Relaxed surfaces of CdBe4Te5 (I-4)

Miller indices refer to the conventional cell with roughly a = 9.2 Å, c = 5.8 Å. A slab's termination, or an adsorbate's site, needn't be the most stable one. Unless it was free, the lattice is the bulk crystal's, which may come from another functional.

A (120) slab (20 Be, 5 Cd and 25 Te atoms), relaxed in r2SCAN+rVV10:
50
Lattice="5.8306 0 0 0 20.476 0 0 0 22.9553" pbc="T T F"
Te 1.79 0.094 6.967
Te 1.279 11.998 7.188
Te 1.209 16.683 7.247
Te 1.528 8.129 7.345
Te 1.458 4.102 7.363
Cd 2.567 14.354 7.749
Be 2.592 18.513 7.848
Be 2.644 2.114 7.868
Be 2.598 10.161 7.909
Be 2.627 6.104 7.952
Te 4.619 6.168 9.234
Cd 0.199 0 9.277
Be 0.081 8.246 9.324
Be 0.08 4.097 9.396
Te 4.45 10.226 9.417
Be 0.136 12.211 9.351
Be 0.112 16.41 9.424
Te 4.342 2.219 9.502
Te 4.672 14.314 9.532
Te 4.314 18.274 9.481
Te 1.7 12.309 11.287
Te 1.346 8.387 11.441
Be 2.989 10.231 11.405
Be 3.046 14.369 11.392
Te 1.346 3.899 11.515
Cd 2.977 6.143 11.478
Te 1.558 16.381 11.478
Be 2.989 2.055 11.551
Be 3.046 18.392 11.563
Te 1.7 20.452 11.669
Te 4.672 18.447 13.423
Te 4.45 2.059 13.538
Te 4.342 10.067 13.454
Te 4.314 14.487 13.474
Be 0.112 16.351 13.532
Be 0.136 0.074 13.604
Be 0.081 4.04 13.631
Be 0.08 8.188 13.559
Te 4.619 6.117 13.721
Cd 0.199 12.285 13.678
Be 2.598 2.125 15.046
Be 2.627 6.182 15.004
Be 2.644 10.171 15.087
Be 2.592 14.248 15.107
Cd 2.567 18.408 15.206
Te 1.528 4.157 15.611
Te 1.458 8.184 15.592
Te 1.209 16.078 15.708
Te 1.279 0.288 15.767
Te 1.79 12.192 15.988

A (312) slab (20 Be, 5 Cd and 25 Te atoms), relaxed in r2SCAN+rVV10 with the first 10 atoms held:
50
Lattice="7.1011 0 0 2.3137 16.7562 0 0 0 23.0487" pbc="T T F"
Te 2.241 9.095 11.299
Cd 0 0 11.515
Te 7.058 2.776 11.539
Be 4.677 3.375 11.484
Be 2.315 6.65 11.524
Be 7.109 10.093 11.491
Te 7.061 12.567 11.515
Te 4.93 15.828 11.474
Be 4.729 13.394 11.562
Te 4.6 5.814 11.75
Te 4.598 5.711 6.966
Te 7.479 12.48 7.218
Te 2.458 9.17 7.33
Te 4.701 16.311 7.256
Te 7.093 2.621 7.446
Cd 5.051 13.639 7.769
Be 0.253 0.312 7.928
Be 4.949 3.558 7.915
Be 2.721 6.846 7.863
Be 7.498 10.227 7.92
Te 8.123 15.807 9.212
Cd 5.803 6.633 9.331
Be 3.553 0.017 9.363
Be 3.482 10.055 9.389
Be 8.22 13.322 9.406
Te 3.527 2.495 9.505
Be 1.193 3.338 9.465
Te 1.358 5.761 9.474
Te 5.862 9.425 9.459
Te 3.41 12.498 9.667
Te 3.444 2.406 13.377
Te 6.044 9.147 13.465
Be 1.188 3.362 13.604
Te 1.14 5.865 13.593
Te 3.445 12.762 13.566
Be 8.171 13.426 13.609
Be 5.84 16.723 13.606
Be 5.902 6.705 13.681
Cd 3.375 9.972 13.719
Te 8.124 15.871 13.811
Be 0.382 0.182 15.118
Be 7.316 10.238 15.134
Be 5.017 13.665 15.075
Cd 5.046 3.642 15.248
Be 2.545 7.019 15.173
Te 7.065 12.562 15.63
Te 0.377 2.473 15.74
Te 4.774 15.951 15.678
Te 4.736 6.307 15.808
Te 2.099 9.167 16.087

A (130) slab (32 Be, 8 Cd and 40 Te atoms), relaxed in r2SCAN+rVV10 with the first 26 atoms held:
80
Lattice="11.6612 0 0 2.9153 14.4787 0 0 0 25.963" pbc="T T F"
Be 2.927 13.958 11.23
Be 8.757 13.958 11.23
Te 4.373 1.448 11.534
Te 10.204 1.448 11.534
Be 5.842 3.417 11.837
Be 11.672 3.417 11.837
Te 4.556 5.457 12.301
Te 10.386 5.457 12.301
Be 5.819 7.543 12.461
Be 11.65 7.543 12.461
Te 4.19 9.368 12.647
Te 10.021 9.368 12.647
Cd 5.831 11.583 12.981
Cd 11.661 11.583 12.981
Te 4.19 13.798 13.316
Te 10.021 13.798 13.316
Be 2.904 1.144 13.502
Be 8.735 1.144 13.502
Te 1.641 3.23 13.662
Te 7.471 3.23 13.662
Be 2.927 5.271 14.126
Be 8.757 5.271 14.126
Te 1.458 7.239 14.429
Te 7.288 7.239 14.429
Be 2.927 9.208 14.733
Be 8.757 9.208 14.733
Cd 1.136 1.736 7.331
Te 3.997 2.001 7.438
Te 10.059 2.267 7.375
Te 4.53 6.189 7.614
Te 10.386 6.264 7.692
Be 5.196 3.975 8.17
Be 11.182 4.14 8.299
Te 4.307 10.102 8.566
Te 10.133 10.162 8.581
Be 5.467 8.034 8.799
Be 11.287 8.121 8.837
Te 10.217 14.143 9.228
Te 4.458 14.086 9.338
Be 5.533 11.948 9.429
Be 8.789 1.568 9.493
Be 11.295 12.061 9.461
Be 2.966 1.598 9.592
Te 7.078 3.507 9.67
Te 1.334 3.635 9.844
Cd 8.79 5.715 9.96
Cd 3.056 5.842 9.963
Te 7.168 7.948 10.439
Te 13.003 7.989 10.452
Be 8.757 9.827 10.581
Be 2.915 9.86 10.589
Te 7.48 11.905 10.764
Te 13.295 11.93 10.753
Te 13.291 11.246 15.21
Te 7.485 11.252 15.198
Be 2.905 13.321 15.376
Be 8.768 13.325 15.38
Te 4.255 0.699 15.51
Te 10.085 0.737 15.525
Cd 5.969 2.842 16.001
Cd 11.706 2.975 16.001
Te 4.248 5.048 16.117
Te 9.994 5.185 16.296
Be 5.879 7.078 16.367
Be 11.705 7.13 16.474
Be 11.295 11.133 16.513
Be 5.534 11.188 16.522
Te 4.454 9.062 16.622
Te 10.221 9.042 16.737
Be 2.547 0.582 17.131
Be 8.378 0.636 17.159
Te 4.3 13.016 17.39
Te 10.142 13.049 17.39
Be 2.433 4.55 17.664
Be 8.114 4.706 17.794
Te 1.637 2.429 18.278
Te 7.447 2.491 18.343
Te 6.911 6.68 18.524
Te 1.313 6.423 18.591
Cd 4.053 6.942 18.638

A (100) slab (12 Be, 3 Cd and 15 Te atoms), relaxed in r2SCAN+rVV10:
30
Lattice="5.8306 0 0 0 9.1571 0 0 0 29.1507" pbc="T T F"
Te 1.349 5.881 7.865
Be 0.024 4.144 8.382
Te 4.504 2.42 8.823
Be 0.376 7.239 9.577
Cd 2.919 4.492 9.886
Te 1.495 0.075 9.998
Be 5.762 1.735 10.892
Te 4.455 6.557 11.021
Be 2.845 8.304 11.797
Te 1.239 3.572 11.935
Te 4.157 1.031 12.601
Be 5.801 5.481 12.801
Be 2.858 2.818 13.647
Te 1.594 7.145 13.576
Cd 5.8 0 14.575
Te 4.339 4.579 14.575
Be 2.858 6.339 15.504
Te 1.594 2.012 15.575
Be 5.801 3.676 16.35
Te 4.157 8.126 16.549
Te 1.239 5.585 17.215
Be 2.845 0.853 17.353
Te 4.455 2.6 18.129
Be 5.762 7.422 18.258
Te 1.495 9.083 19.152
Cd 2.919 4.665 19.265
Be 0.376 1.918 19.574
Te 4.504 6.737 20.328
Be 0.024 5.013 20.769
Te 1.349 3.276 21.286
